Relaxed structures: I4/mmm Ba3In2O6(001) on F-43m GaAs(110)

4 cells of Ba3In2O6(001) on 3 of GaAs(110), with [1-10] along [001]; the film is strained by +1.1% and −4.7% in the plane and +1.6% along its normal. The learned potential PET-MAD placed the film on the substrate, for up to three pairs of terminations. DFT then relaxed up to 6 Å on each side of the interface, with the rest of the substrate held and the rest of the film rigid, and the same atoms of each slab alone.

The interface (36 As, 36 Ba, 36 Ga, 24 In and 72 O atoms), relaxed in r2SCAN+rVV10:
204
Lattice="0 5.6497 0 -11.9848 0 0 0 0 69.12" pbc="T T F"
As -7.998 1.229 6.805
As -4.003 1.229 6.805
As -0.008 1.229 6.805
Ga -9.995 2.421 7.474
Ga -6 2.421 7.474
Ga -2.005 2.421 7.474
Ga -7.991 0.015 8.959
Ga -3.996 0.015 8.959
Ga -0.001 0.015 8.959
As -9.99 4.246 9.059
As -5.995 4.246 9.059
As -2 4.246 9.059
As -7.991 1.387 11.024
As -3.996 1.387 11.024
As -0.001 1.387 11.024
Ga -9.987 2.811 11.056
Ga -5.992 2.811 11.056
Ga -1.998 2.811 11.056
Ga -7.99 0 13.038
Ga -3.995 0 13.038
Ga 0 0 13.038
As -9.987 4.237 13.038
As -5.992 4.237 13.038
As -1.997 4.237 13.038
As -7.99 1.412 15.035
As -3.995 1.412 15.035
As 0 1.412 15.035
Ga -9.987 2.825 15.035
Ga -5.992 2.825 15.035
Ga -1.997 2.825 15.035
Ga -7.99 0 17.033
Ga -3.995 0 17.033
Ga 0 0 17.033
As -9.987 4.237 17.033
As -5.992 4.237 17.033
As -1.997 4.237 17.033
As -7.99 1.412 19.03
As -3.995 1.412 19.03
As 0 1.412 19.03
Ga -9.987 2.825 19.03
Ga -5.992 2.825 19.03
Ga -1.997 2.825 19.03
Ga -7.99 0 21.028
Ga -3.995 0 21.028
Ga 0 0 21.028
As -9.987 4.237 21.028
As -5.992 4.237 21.028
As -1.997 4.237 21.028
As -7.99 1.412 23.025
As -3.995 1.412 23.025
As 0 1.412 23.025
Ga -9.987 2.825 23.025
Ga -5.992 2.825 23.025
Ga -1.997 2.825 23.025
As -9.945 4.224 25.034
As -6.016 4.227 25.029
As -1.99 4.238 25
Ga -11.954 5.617 24.975
Ga -4.008 5.628 24.995
Ga -7.981 0.049 25.113
As -11.926 1.464 26.918
As -4.011 1.47 26.955
Ga -1.973 2.82 26.995
Ga -9.878 2.838 27.065
Ga -6.068 2.839 27.057
As -7.977 1.327 27.269
Ga -11.947 5.277 28.42
Ga -3.973 5.286 28.486
As -5.921 4.059 29.15
As -1.961 4.104 29.084
As -10.041 4.028 29.187
Ga -7.998 5.375 29.401
O -7.981 0.023 31.306
O -11.843 2.064 31.74
Ba -7.964 2.616 31.78
O -5.254 2.347 31.884
Ba -11.687 5.169 31.935
O -2.445 5.345 31.947
Ba -2.421 2.433 32.046
Ba -5.148 5.334 32.155
O -9.768 3.848 33.477
In -8.375 5.389 33.584
In -11.336 2.369 33.692
In -5.341 2.48 33.921
In -2.333 5.295 34.006
O -6.881 3.962 34.057
O -6.922 1.103 34.227
O -0.758 3.863 34.23
O -9.849 1.021 34.345
O -3.889 1.042 34.413
O -3.856 3.891 34.377
O -0.858 1.04 34.481
Ba -8.359 2.495 36.024
Ba -2.341 2.479 36.113
Ba -11.351 5.28 36.09
Ba -5.388 5.303 36.104
O -9.855 1.066 37.904
O -6.859 1.065 37.905
O -3.863 1.066 37.904
O -0.867 1.065 37.905
O -9.856 3.89 37.905
O -6.859 3.89 37.904
O -3.863 3.89 37.905
O -0.867 3.89 37.904
In -11.354 2.477 38.324
In -5.362 2.477 38.324
In -8.358 5.302 38.324
In -2.365 5.302 38.324
Ba -8.358 2.478 40.093
Ba -2.366 2.478 40.093
Ba -11.354 5.303 40.093
Ba -5.362 5.303 40.093
O -11.356 2.477 40.422
O -5.364 2.477 40.422
O -8.36 5.301 40.422
O -2.367 5.301 40.422
O -8.358 2.474 42.672
O -2.366 2.474 42.672
O -11.354 5.299 42.672
O -5.362 5.299 42.672
Ba -11.355 2.478 43.001
Ba -5.362 2.478 43.001
Ba -8.358 5.302 43.001
Ba -2.366 5.302 43.001
In -8.358 2.476 44.77
In -2.366 2.476 44.77
In -11.354 5.301 44.77
In -5.362 5.301 44.77
O -9.857 1.065 45.191
O -6.859 1.065 45.19
O -3.865 1.065 45.191
O -0.866 1.065 45.19
O -9.855 3.89 45.19
O -6.861 3.89 45.191
O -3.863 3.89 45.19
O -0.869 3.89 45.191
Ba -11.355 2.478 47.019
Ba -5.363 2.478 47.019
Ba -8.359 5.303 47.019
Ba -2.366 5.303 47.019
O -9.856 1.065 48.848
O -6.859 1.066 48.847
O -3.863 1.065 48.848
O -0.867 1.066 48.847
O -9.855 3.89 48.847
O -6.859 3.89 48.848
O -3.863 3.89 48.847
O -0.867 3.89 48.848
In -8.358 2.477 49.267
In -2.365 2.477 49.267
In -11.354 5.302 49.267
In -5.362 5.302 49.267
Ba -11.354 2.478 51.036
Ba -5.362 2.478 51.036
Ba -8.358 5.303 51.036
Ba -2.366 5.303 51.036
O -8.36 2.477 51.366
O -2.367 2.477 51.366
O -11.356 5.301 51.366
O -5.364 5.301 51.366
O -11.354 2.474 53.615
O -5.362 2.474 53.615
O -8.358 5.299 53.615
O -2.366 5.299 53.615
Ba -8.358 2.478 53.944
Ba -2.366 2.478 53.944
Ba -11.355 5.302 53.944
Ba -5.362 5.302 53.944
In -11.354 2.476 55.713
In -5.362 2.476 55.713
In -8.358 5.301 55.713
In -2.366 5.301 55.713
O -9.855 1.065 56.133
O -6.861 1.065 56.134
O -3.863 1.065 56.133
O -0.869 1.065 56.134
O -9.857 3.89 56.134
O -6.859 3.89 56.133
O -3.865 3.89 56.134
O -0.866 3.89 56.133
Ba -8.359 2.478 57.967
Ba -2.367 2.478 57.967
Ba -11.356 5.302 57.967
Ba -5.363 5.302 57.967
O -9.857 1.064 59.799
O -6.857 1.066 59.795
O -3.864 1.064 59.799
O -0.864 1.066 59.795
O -9.853 3.891 59.795
O -6.86 3.889 59.799
O -3.86 3.891 59.795
O -0.868 3.889 59.799
In -11.351 2.48 60.22
In -5.359 2.48 60.22
In -8.355 5.305 60.22
In -2.363 5.305 60.22
Ba -8.354 2.479 61.99
Ba -2.361 2.479 61.99
Ba -11.35 5.304 61.99
Ba -5.358 5.304 61.99
O -11.354 2.483 62.293
O -5.362 2.483 62.293
O -8.358 5.308 62.293
O -2.366 5.308 62.293

The strained slab of I4/mmm Ba3In2O6(001) alone (36 Ba, 24 In and 72 O atoms), relaxed in r2SCAN+rVV10:
132
Lattice="0 5.6497 0 -11.9848 0 0 0 0 44.8" pbc="T T F"
O -11.236 2.457 7.128
O -5.244 2.485 7.126
O -8.237 5.311 7.128
O -2.242 5.287 7.127
Ba -8.435 2.476 7.424
Ba -2.445 2.469 7.425
Ba -11.433 5.296 7.422
Ba -5.442 5.295 7.421
In -11.346 2.469 9.2
In -5.353 2.473 9.198
In -8.35 5.302 9.2
In -2.356 5.293 9.199
O -0.844 1.048 9.624
O -9.835 1.066 9.64
O -6.836 1.055 9.628
O -3.845 1.06 9.612
O -9.837 3.882 9.609
O -6.844 3.887 9.619
O -3.841 3.876 9.63
O -0.851 3.88 9.626
Ba -8.342 2.472 11.45
Ba -2.35 2.468 11.452
Ba -11.338 5.293 11.454
Ba -5.345 5.296 11.45
O -9.841 1.056 13.285
O -6.845 1.055 13.286
O -3.848 1.056 13.285
O -0.852 1.055 13.286
O -9.841 3.88 13.286
O -6.844 3.881 13.285
O -3.849 3.88 13.286
O -0.852 3.881 13.285
In -11.339 2.467 13.705
In -5.347 2.467 13.705
In -8.343 5.292 13.705
In -2.351 5.292 13.705
Ba -8.344 2.468 15.474
Ba -2.351 2.468 15.474
Ba -11.34 5.293 15.474
Ba -5.347 5.293 15.474
O -11.341 2.467 15.804
O -5.349 2.467 15.804
O -8.345 5.292 15.804
O -2.353 5.292 15.804
O -8.344 2.465 18.053
O -2.351 2.465 18.053
O -11.34 5.29 18.053
O -5.347 5.29 18.053
Ba -11.34 2.468 18.382
Ba -5.348 2.468 18.382
Ba -8.344 5.293 18.382
Ba -2.351 5.293 18.382
In -8.344 2.467 20.151
In -2.351 2.467 20.151
In -11.34 5.292 20.151
In -5.347 5.292 20.151
O -9.842 1.056 20.572
O -6.844 1.055 20.571
O -3.85 1.056 20.572
O -0.852 1.055 20.571
O -9.84 3.88 20.571
O -6.846 3.88 20.572
O -3.848 3.88 20.571
O -0.854 3.88 20.572
Ba -11.34 2.468 22.4
Ba -5.348 2.468 22.4
Ba -8.344 5.293 22.4
Ba -2.352 5.293 22.4
O -9.841 1.055 24.229
O -6.844 1.056 24.228
O -3.849 1.055 24.229
O -0.852 1.056 24.228
O -9.841 3.881 24.228
O -6.845 3.88 24.229
O -3.848 3.881 24.228
O -0.852 3.88 24.229
In -8.343 2.467 24.648
In -2.351 2.467 24.648
In -11.339 5.292 24.648
In -5.347 5.292 24.648
Ba -11.34 2.468 26.418
Ba -5.347 2.468 26.418
Ba -8.344 5.293 26.418
Ba -2.351 5.293 26.418
O -8.345 2.467 26.747
O -2.353 2.467 26.747
O -11.341 5.292 26.747
O -5.349 5.292 26.747
O -11.34 2.465 28.997
O -5.347 2.465 28.997
O -8.344 5.29 28.997
O -2.351 5.29 28.997
Ba -8.344 2.468 29.326
Ba -2.351 2.468 29.326
Ba -11.34 5.293 29.326
Ba -5.348 5.293 29.326
In -11.34 2.467 31.095
In -5.347 2.467 31.095
In -8.344 5.292 31.095
In -2.351 5.292 31.095
O -9.84 1.055 31.514
O -6.846 1.056 31.515
O -3.848 1.055 31.514
O -0.854 1.056 31.515
O -9.842 3.88 31.515
O -6.844 3.88 31.514
O -3.85 3.88 31.515
O -0.852 3.88 31.514
Ba -8.345 2.468 33.348
Ba -2.352 2.468 33.348
Ba -11.341 5.293 33.348
Ba -5.348 5.293 33.348
O -9.842 1.055 35.18
O -6.842 1.057 35.177
O -3.849 1.055 35.18
O -0.849 1.057 35.177
O -9.838 3.882 35.177
O -6.846 3.88 35.18
O -3.846 3.882 35.177
O -0.853 3.88 35.18
In -11.336 2.471 35.601
In -5.344 2.471 35.601
In -8.34 5.296 35.601
In -2.348 5.296 35.601
Ba -8.339 2.47 37.371
Ba -2.347 2.47 37.371
Ba -11.335 5.295 37.371
Ba -5.343 5.295 37.371
O -11.339 2.473 37.674
O -5.347 2.473 37.674
O -8.343 5.298 37.674
O -2.351 5.298 37.674
